Relaxed structures: Cmcm CsCuO(110) on 4H SiC(10-10)

2 cells of CsCuO(110) on 2 of SiC(10-10), with [1-10] along [1-210]; the film is strained by +3.7% and +2.4% in the plane and −2.3% along its normal. The learned potential PET-MAD placed the film on the substrate, for up to three pairs of terminations. DFT then relaxed up to 6 Å on each side of the interface, with the rest of the substrate held and the rest of the film rigid, and the same atoms of each slab alone.

The interface (56 C, 20 Cs, 20 Cu, 20 O and 56 Si atoms), relaxed in r2SCAN+rVV10:
172
Lattice="6.1479 0 0 0 10.0628 0 0 0 57.6" pbc="T T F"
C 1.536 0.694 6.843
C 4.61 0.694 6.843
Si 1.536 2.399 6.904
Si 4.61 2.399 6.904
C 3.072 3.258 7.462
C 6.146 3.258 7.462
Si 3.072 9.985 7.452
Si 6.146 9.985 7.452
C 3.071 8.194 7.689
C 6.146 8.194 7.689
Si 3.072 5.066 7.758
Si 6.146 5.066 7.758
Si 1.535 7.62 8.424
Si 4.609 7.62 8.424
C 1.536 5.689 8.495
C 4.61 5.689 8.495
C 3.073 0.627 9.369
C 6.147 0.627 9.369
Si 0 2.467 9.404
Si 3.074 2.467 9.404
Si 1.536 0.002 10.24
Si 4.61 0.002 10.24
C 1.536 3.169 10.228
C 4.61 3.169 10.228
Si 1.537 5.047 10.3
Si 4.611 5.047 10.3
C 1.536 8.179 10.277
C 4.61 8.179 10.277
C 3.073 5.664 11.145
C 6.147 5.664 11.145
Si 0 7.579 11.139
Si 3.074 7.579 11.139
C 1.537 0.625 12.034
C 4.611 0.625 12.034
Si 1.537 2.516 12.034
Si 4.611 2.516 12.034
Si 0 0.001 12.922
Si 3.074 0.001 12.922
C 0 3.147 12.922
C 3.074 3.147 12.922
Si 0 5.033 12.922
Si 3.074 5.033 12.922
C 0 8.178 12.922
C 3.074 8.178 12.922
C 1.537 5.656 13.809
C 4.611 5.656 13.809
Si 1.537 7.548 13.809
Si 4.611 7.548 13.809
C 0 0.625 14.696
C 3.074 0.625 14.696
Si 0 2.516 14.696
Si 3.074 2.516 14.696
Si 1.537 0.001 15.584
Si 4.611 0.001 15.584
C 1.537 3.147 15.584
C 4.611 3.147 15.584
Si 1.537 5.033 15.584
Si 4.611 5.033 15.584
C 1.537 8.178 15.584
C 4.611 8.178 15.584
C 0 5.656 16.471
C 3.074 5.656 16.471
Si 0 7.548 16.471
Si 3.074 7.548 16.471
C 1.537 0.625 17.358
C 4.611 0.625 17.358
Si 1.537 2.516 17.358
Si 4.611 2.516 17.358
Si 0 0.001 18.246
Si 3.074 0.001 18.246
C 0 3.147 18.246
C 3.074 3.147 18.246
Si 0 5.033 18.246
Si 3.074 5.033 18.246
C 0 8.178 18.246
C 3.074 8.178 18.246
C 1.537 5.656 19.133
C 4.611 5.656 19.133
Si 1.537 7.548 19.133
Si 4.611 7.548 19.133
C 0 0.629 20.015
C 3.075 0.634 20.016
Si 0.001 2.537 20.032
Si 3.074 2.541 20.032
Si 1.539 0.014 20.882
Si 4.61 0.013 20.881
C 1.537 3.15 20.904
C 4.612 3.149 20.903
Si 1.537 5.031 20.926
Si 4.613 5.03 20.925
C 1.536 8.193 20.935
C 4.612 8.191 20.936
C 0 5.648 21.824
C 3.076 5.656 21.807
Si 0.001 7.516 21.788
Si 3.073 7.524 21.796
C 1.543 0.67 22.656
C 4.606 0.671 22.652
Si 1.54 2.567 22.743
Si 4.609 2.568 22.743
Si 6.147 0.101 23.433
Si 3.076 0.114 23.52
C 0 3.125 23.536
C 3.075 3.135 23.539
Si 0.004 4.965 23.703
Si 3.073 4.975 23.658
C 0.001 8.312 23.702
C 3.073 8.296 23.683
Si 4.611 7.446 24.248
Si 1.537 7.45 24.268
C 1.541 5.729 24.353
C 4.609 5.726 24.355
Cs 2.969 0.795 27.189
Cs 3.044 5.273 27.312
O 1.309 8.117 28.244
O 1.35 3.02 28.517
Cu 0.166 6.845 28.81
Cu 0.105 9.345 28.769
Cu 0.12 1.779 28.926
Cu 0.172 4.304 28.962
O 5.06 0.511 29.382
O 5.164 5.601 29.459
Cs 3.403 8.081 30.333
Cs 3.453 3.04 30.486
Cs 6.081 0.534 32.328
Cs 6.081 5.566 32.328
O 4.355 3.019 33.259
O 4.355 8.05 33.259
Cu 3.214 1.752 33.909
Cu 3.214 4.268 33.909
Cu 3.214 6.783 33.909
Cu 3.214 9.299 33.909
O 2.072 0.485 34.557
O 2.072 5.516 34.557
Cs 0.345 2.974 35.49
Cs 0.345 8.006 35.49
Cs 3.091 0.534 37.389
Cs 3.091 5.566 37.389
O 1.365 3.019 38.32
O 1.365 8.05 38.32
Cu 0.224 1.752 38.969
Cu 0.224 4.268 38.969
Cu 0.224 6.783 38.969
Cu 0.224 9.299 38.969
O 5.23 0.485 39.617
O 5.23 5.516 39.617
Cs 3.502 2.974 40.551
Cs 3.502 8.006 40.551
Cs 0.101 0.534 42.449
Cs 0.101 5.566 42.449
O 4.523 3.019 43.38
O 4.523 8.05 43.38
Cu 3.382 1.752 44.03
Cu 3.382 4.268 44.029
Cu 3.382 6.783 44.03
Cu 3.382 9.299 44.029
O 2.24 0.485 44.678
O 2.24 5.516 44.678
Cs 0.512 2.974 45.611
Cs 0.512 8.006 45.611
Cs 3.16 0.493 47.504
Cs 3.16 5.525 47.504
O 1.513 3.002 48.562
O 1.513 8.034 48.562
Cu 0.311 1.742 49.103
Cu 0.311 4.264 49.1
Cu 0.311 6.773 49.103
Cu 0.311 9.296 49.1
O 5.255 0.487 49.621
O 5.255 5.519 49.621
Cs 3.634 2.992 50.617
Cs 3.634 8.023 50.617

The strained slab of Cmcm CsCuO(110) alone (20 Cs, 20 Cu and 20 O atoms), relaxed in r2SCAN+rVV10:
60
Lattice="6.1479 0 0 0 10.0628 0 0 0 38.4" pbc="T T F"
Cs 2.945 0.484 7.61
Cs 2.942 5.513 7.604
O 1.314 3.003 8.558
O 1.314 8.034 8.56
Cu 0.111 1.75 9.08
Cu 0.11 4.256 9.077
Cu 0.11 6.78 9.079
Cu 0.112 9.287 9.082
O 5.062 0.487 9.622
O 5.058 5.518 9.617
Cs 3.398 3.004 10.677
Cs 3.4 8.028 10.676
Cs 6.034 0.488 12.561
Cs 6.034 5.52 12.561
O 4.308 2.973 13.492
O 4.308 8.004 13.492
Cu 3.167 1.706 14.142
Cu 3.167 4.222 14.141
Cu 3.167 6.738 14.142
Cu 3.167 9.253 14.141
O 2.025 0.439 14.789
O 2.025 5.471 14.789
Cs 0.298 2.929 15.723
Cs 0.298 7.96 15.723
Cs 3.044 0.488 17.621
Cs 3.044 5.52 17.621
O 1.318 2.973 18.552
O 1.318 8.004 18.552
Cu 0.177 1.706 19.202
Cu 0.177 4.222 19.201
Cu 0.177 6.738 19.202
Cu 0.177 9.253 19.201
O 5.183 0.439 19.85
O 5.183 5.471 19.85
Cs 3.456 2.929 20.783
Cs 3.456 7.96 20.783
Cs 0.054 0.488 22.682
Cs 0.054 5.52 22.682
O 4.476 2.973 23.613
O 4.476 8.004 23.613
Cu 3.335 1.706 24.262
Cu 3.335 4.222 24.262
Cu 3.335 6.738 24.262
Cu 3.335 9.253 24.262
O 2.193 0.439 24.91
O 2.193 5.471 24.91
Cs 0.466 2.929 25.844
Cs 0.466 7.96 25.844
Cs 3.113 0.447 27.737
Cs 3.113 5.479 27.737
O 1.466 2.956 28.795
O 1.466 7.988 28.795
Cu 0.265 1.696 29.336
Cu 0.264 4.218 29.332
Cu 0.265 6.727 29.336
Cu 0.264 9.25 29.332
O 5.208 0.441 29.854
O 5.208 5.473 29.854
Cs 3.587 2.946 30.85
Cs 3.587 7.977 30.85
